Relaxed crystal structures

Ca6Al7O16 (I-43d), relaxed in r2SCAN+rVV10:
{"group": "I-43d", "cell": {"a": 11.969}, "sites": [["Ca", "24d", 0.1118, 0, 0.25], ["Al", "12a", 0.375, 0, 0.25], ["Al", "16c", 0.233, 0.233, 0.233], ["O", "16c", 0.0663, 0.0663, 0.0663], ["O", "48e", 0.0353, 0.0562, 0.6501]]}

K14In4O13 (P21/c), relaxed in r2SCAN+rVV10:
{"group": "P2_1/c", "cell": {"a": 6.777, "b": 31.124, "c": 6.783, "beta": 118.95}, "sites": [["K", "4e", 0.2092, 0.2183, 0.4446], ["K", "4e", 0.2136, 0.6132, 0.9595], ["K", "4e", 0.228, 0.7264, 0.9413], ["K", "4e", 0.2286, 0.5011, 0.9582], ["K", "4e", 0.249, 0.1113, 0.4566], ["K", "4e", 0.3435, 0.5525, 0.5031], ["K", "4e", 0.3637, 0.1569, 0.0029], ["In", "4e", 0.1594, 0.6661, 0.5019], ["In", "4e", 0.1726, 0.0552, 0.999], ["O", "2a", 0, 0, 0], ["O", "4e", 0.0325, 0.6041, 0.4965], ["O", "4e", 0.0672, 0.2103, -0.0007], ["O", "4e", 0.1846, 0.6732, 0.214], ["O", "4e", 0.1809, 0.0572, 0.704], ["O", "4e", 0.4595, 0.6701, 0.7947], ["O", "4e", 0.4731, 0.0577, 0.289]]}

Hg2TeO5 (Pna21), relaxed in r2SCAN+rVV10:
{"group": "Pna2_1", "cell": {"a": 7.327, "b": 5.847, "c": 9.989}, "sites": [["Hg", "4a", 0.0193, 0.2349, 0], ["Hg", "4a", 0.2353, 0.2214, 0.3402], ["Te", "4a", 0.1364, 0.7419, 0.167], ["O", "4a", 0.0561, 0.0441, 0.2198], ["O", "4a", 0.0897, 0.8433, 0.9844], ["O", "4a", 0.1156, 0.3772, 0.6663], ["O", "4a", 0.1695, 0.6509, 0.3489], ["O", "4a", 0.219, 0.4548, 0.1034]]}

Sr4Mo3O10 (I4/mmm), relaxed in r2SCAN+rVV10:
{"group": "I4/mmm", "cell": {"a": 3.959, "c": 28.57}, "sites": [["Sr", "4e", 0, 0, 0.2962], ["Sr", "4e", 0, 0, 0.4304], ["Mo", "2a", 0, 0, 0], ["Mo", "4e", 0, 0, 0.1401], ["O", "4c", 0, 0.5, 0], ["O", "4e", 0, 0, 0.0694], ["O", "4e", 0, 0, 0.2117], ["O", "8g", 0, 0.5, 0.1394]]}

CuVO3 (R-3), relaxed in r2SCAN+rVV10:
{"group": "R-3", "cell": {"a": 4.917, "c": 13.968}, "sites": [["Cu", "6c", 0, 0, 0.1416], ["V", "6c", 0, 0, 0.3551], ["O", "18f", 0.0085, 0.3699, 0.9234]]}
